Relaxed surfaces of LaIrO4 (P21/c)

Miller indices refer to the conventional cell with roughly a = 7.7 Å, b = 5.6 Å, c = 7.6 Å, beta = 101.0°. A slab's termination, or an adsorbate's site, needn't be the most stable one. Unless it was free, the lattice is the bulk crystal's, which may come from another functional.

A (100) slab with OH added as an adsorbate (HIr8La8O33, net moment 2.4 μB), relaxed in RPBE with the first 34 atoms held:
50
Lattice="5.6366 0 0 0 7.6832 0 0 0 29.168" pbc="T T F"
O 5.526 3.503 6.632
O 2.929 7.345 6.632
O 2.77 3.15 6.996
O 0.049 6.992 6.996
La 1.323 1.359 7.247
La 1.495 5.201 7.247
O 4.725 1.445 8.195
Ir 4.324 3.38 8.17
O 3.729 5.287 8.195
Ir 4.131 7.221 8.17
O 2.351 0.02 9.095
O 0.467 3.862 9.095
O 3.225 3.09 9.816
O 5.23 6.932 9.816
O 0.836 1.671 10.744
Ir 1.52 3.572 10.744
O 1.982 5.513 10.744
Ir 1.298 7.413 10.744
O 2.817 0.058 11.923
O 0.002 3.9 11.923
La 4.39 1.784 12.088
La 4.065 5.626 12.088
O 2.664 3.457 12.413
O 0.155 7.298 12.413
O 5.482 1.948 14.255
O 2.973 5.789 14.255
La 1.572 3.62 14.581
La 1.246 7.461 14.581
O 2.821 1.504 14.743
O 5.634 5.345 14.743
Ir 4.339 1.833 15.924
O 3.654 3.733 15.924
Ir 4.116 5.674 15.924
O 4.801 7.575 15.924
O 0.429 2.337 16.812
O 2.391 6.131 16.808
O 3.223 1.522 17.527
O 5.249 5.378 17.456
O 0.851 0.126 18.362
Ir 1.472 2.058 18.465
Ir 1.279 5.832 18.456
O 1.961 3.956 18.564
La 4.321 0.245 19.365
O 5.523 2.347 19.545
O 2.845 6.154 19.54
O 2.602 1.807 20.021
O 0.139 5.794 19.983
La 3.946 4.044 20.25
O 3.796 4.096 22.39
H 3.554 4.051 23.323

A (100) slab with OH added as an adsorbate (HIr8La8O33, net moment 2.7 μB), relaxed in RPBE with the first 34 atoms held:
50
Lattice="5.6366 0 0 0 7.6832 0 0 0 29.168" pbc="T T F"
O 5.526 3.503 6.632
O 2.929 7.345 6.632
O 2.77 3.15 6.996
O 0.049 6.992 6.996
La 1.323 1.359 7.247
La 1.495 5.201 7.247
O 4.725 1.445 8.195
Ir 4.324 3.38 8.17
O 3.729 5.287 8.195
Ir 4.131 7.221 8.17
O 2.351 0.02 9.095
O 0.467 3.862 9.095
O 3.225 3.09 9.816
O 5.23 6.932 9.816
O 0.836 1.671 10.744
Ir 1.52 3.572 10.744
O 1.982 5.513 10.744
Ir 1.298 7.413 10.744
O 2.817 0.058 11.923
O 0.002 3.9 11.923
La 4.39 1.784 12.088
La 4.065 5.626 12.088
O 2.664 3.457 12.413
O 0.155 7.298 12.413
O 5.482 1.948 14.255
O 2.973 5.789 14.255
La 1.572 3.62 14.581
La 1.246 7.461 14.581
O 2.821 1.504 14.743
O 5.634 5.345 14.743
Ir 4.339 1.833 15.924
O 3.654 3.733 15.924
Ir 4.116 5.674 15.924
O 4.801 7.575 15.924
O 2.286 6.144 16.641
O 0.457 2.344 16.818
O 3.254 1.546 17.536
O 5.202 5.361 17.511
Ir 1.333 5.92 18.35
O 0.81 0.179 18.459
Ir 1.532 2.078 18.469
O 2.055 4.014 18.45
O 3.015 6.335 19.137
O 5.592 2.433 19.592
La 4.446 0.258 19.92
La 4.072 4.256 19.875
O 0.357 5.761 19.974
O 2.686 1.932 20.06
O 3.955 6.029 21.644
H 3.098 6.12 22.094

A (100) slab with Cl added as an adsorbate (ClIr8La8O32, net moment 2.7 μB), relaxed in RPBE with the first 34 atoms held:
49
Lattice="5.6366 0 0 0 7.6832 0 0 0 29.168" pbc="T T F"
O 5.526 3.503 6.632
O 2.929 7.345 6.632
O 2.77 3.15 6.996
O 0.049 6.992 6.996
La 1.323 1.359 7.247
La 1.495 5.201 7.247
O 4.725 1.445 8.195
Ir 4.324 3.38 8.17
O 3.729 5.287 8.195
Ir 4.131 7.221 8.17
O 2.351 0.02 9.095
O 0.467 3.862 9.095
O 3.225 3.09 9.816
O 5.23 6.932 9.816
O 0.836 1.671 10.744
Ir 1.52 3.572 10.744
O 1.982 5.513 10.744
Ir 1.298 7.413 10.744
O 2.817 0.058 11.923
O 0.002 3.9 11.923
La 4.39 1.784 12.088
La 4.065 5.626 12.088
O 2.664 3.457 12.413
O 0.155 7.298 12.413
O 5.482 1.948 14.255
O 2.973 5.789 14.255
La 1.572 3.62 14.581
La 1.246 7.461 14.581
O 2.821 1.504 14.743
O 5.634 5.345 14.743
Ir 4.339 1.833 15.924
O 3.654 3.733 15.924
Ir 4.116 5.674 15.924
O 4.801 7.575 15.924
O 2.291 6.162 16.663
O 0.463 2.337 16.805
O 3.265 1.539 17.543
O 5.187 5.366 17.511
O 2.045 4.019 18.435
Ir 1.332 5.923 18.37
O 0.819 0.186 18.48
Ir 1.525 2.083 18.455
O 3.004 6.313 19.214
O 5.569 2.441 19.564
La 4.432 0.298 19.911
La 4.027 4.199 19.891
O 0.302 5.741 19.943
O 2.678 1.961 20.043
Cl 3.846 6.066 22.155

A (100) slab with C added as an adsorbate (CIr8La8O32, net moment 3.4 μB), relaxed in RPBE with the first 34 atoms held:
49
Lattice="5.6366 0 0 0 7.6832 0 0 0 29.168" pbc="T T F"
O 5.526 3.503 6.632
O 2.929 7.345 6.632
O 2.77 3.15 6.996
O 0.049 6.992 6.996
La 1.323 1.359 7.247
La 1.495 5.201 7.247
O 4.725 1.445 8.195
Ir 4.324 3.38 8.17
O 3.729 5.287 8.195
Ir 4.131 7.221 8.17
O 2.351 0.02 9.095
O 0.467 3.862 9.095
O 3.225 3.09 9.816
O 5.23 6.932 9.816
O 0.836 1.671 10.744
Ir 1.52 3.572 10.744
O 1.982 5.513 10.744
Ir 1.298 7.413 10.744
O 2.817 0.058 11.923
O 0.002 3.9 11.923
La 4.39 1.784 12.088
La 4.065 5.626 12.088
O 2.664 3.457 12.413
O 0.155 7.298 12.413
O 5.482 1.948 14.255
O 2.973 5.789 14.255
La 1.572 3.62 14.581
La 1.246 7.461 14.581
O 2.821 1.504 14.743
O 5.634 5.345 14.743
Ir 4.339 1.833 15.924
O 3.654 3.733 15.924
Ir 4.116 5.674 15.924
O 4.801 7.575 15.924
O 2.429 6.183 16.781
O 0.253 2.473 16.913
O 5.232 5.375 17.553
O 3.593 1.608 17.898
O 0.9 0.127 18.211
Ir 1.619 2.04 18.186
O 2.088 3.971 18.432
Ir 1.412 5.876 18.422
La 4.315 4.073 19.276
La 4.607 0.066 19.589
O 3.05 6.1 19.56
O 0.214 5.714 20.034
C 1.781 1.859 20.217
O 2.957 2.016 20.709
O 0.706 1.669 20.855
